Relaxed structures: Pm-3m SrTl(111) on Fm-3m Au(111)

1 cell of SrTl(111) on 4 of Au(111), with [01-1] along [10-1]; the film is strained by +1.9% and +1.9% in the plane and −0.5% along its normal. The learned potential PET-MAD placed the film on the substrate, for up to three pairs of terminations. DFT then relaxed up to 6 Å on each side of the interface, with the rest of the substrate held and the rest of the film rigid, and the same atoms of each slab alone.

The strained slab of Pm-3m SrTl(111) alone (5 Sr and 5 Tl atoms), relaxed in r2SCAN+rVV10:
10
Lattice="5.8147 0 0 -2.9074 5.0357 0 0 0 24" pbc="T T F"
Tl 0.055 3.352 6.967
Sr 2.945 1.681 7.766
Tl 0.038 0.002 8.693
Sr 0.016 3.367 10.263
Tl 2.918 1.69 11.333
Sr 0.015 0.006 12.502
Tl 0.015 3.366 13.645
Sr 2.92 1.691 14.798
Tl 0.008 0.017 16.018
Sr 0.008 3.37 17.037

The interface (20 Au, 5 Sr and 5 Tl atoms), relaxed in r2SCAN+rVV10:
30
Lattice="5.8147 0 0 -2.9074 5.0357 0 0 0 35.84" pbc="T T F"
Au 0.001 1.676 7.112
Au 2.909 1.676 7.112
Au -1.452 4.194 7.112
Au 1.455 4.194 7.112
Au 1.454 2.514 9.54
Au 4.361 2.514 9.54
Au 0 5.032 9.54
Au 2.908 5.032 9.54
Au 1.454 0.839 11.911
Au 4.361 0.839 11.911
Au 0 3.357 11.911
Au 2.907 3.357 11.911
Au 2.923 1.737 14.211
Au -1.493 4.156 14.22
Au 1.511 4.163 14.208
Au 0.022 1.666 14.619
Au 2.917 0.008 16.236
Au 0.038 0.016 17.198
Au -1.393 2.492 17.161
Au 1.465 2.49 17.201
Sr 0.054 5.011 18.975
Tl 2.942 3.346 19.634
Sr 0.072 1.646 20.696
Tl 0.124 4.976 22.202
Sr 2.998 3.314 23.064
Tl 0.065 1.649 24.351
Sr 0.067 5.004 25.473
Tl 2.977 3.335 27.012
Sr 0.067 1.657 27.939
Tl 0.062 5.023 28.747

The strained slab of Pm-3m SrTl(111) alone (5 Sr and 5 Tl atoms), relaxed in r2SCAN+rVV10:
10
Lattice="5.8147 0 0 -2.9074 5.0357 0 0 0 24" pbc="T T F"
Sr 0.052 5.018 6.957
Tl 2.962 3.341 8.005
Sr 0.057 1.656 9.21
Tl 0.061 5.011 10.349
Sr 2.964 3.331 11.559
Tl 0.056 1.653 12.647
Sr 0.058 5.009 13.769
Tl 2.968 3.339 15.308
Sr 0.058 1.662 16.235
Tl 0.053 5.027 17.043
